Relaxed surfaces of Ti3C2Cl2 (R-3m)

Miller indices refer to the conventional cell with roughly a = 3.2 Å, c = 33.3 Å. A slab's termination, or an adsorbate's site, needn't be the most stable one. Unless it was free, the lattice is the bulk crystal's, which may come from another functional.

A (0001) slab (2 C, 2 Cl and 3 Ti atoms), relaxed in r2SCAN:
7
Lattice="3.1827 0 0 -1.5913 2.7563 0 0 0 22.6733" pbc="T T F"
Cl 0 0 7.35
Ti 0 1.838 9.048
C 1.591 0.919 10.07
Ti 0 0 11.337
C 0 1.838 12.604
Ti 1.591 0.919 13.625
Cl 0 0 15.323
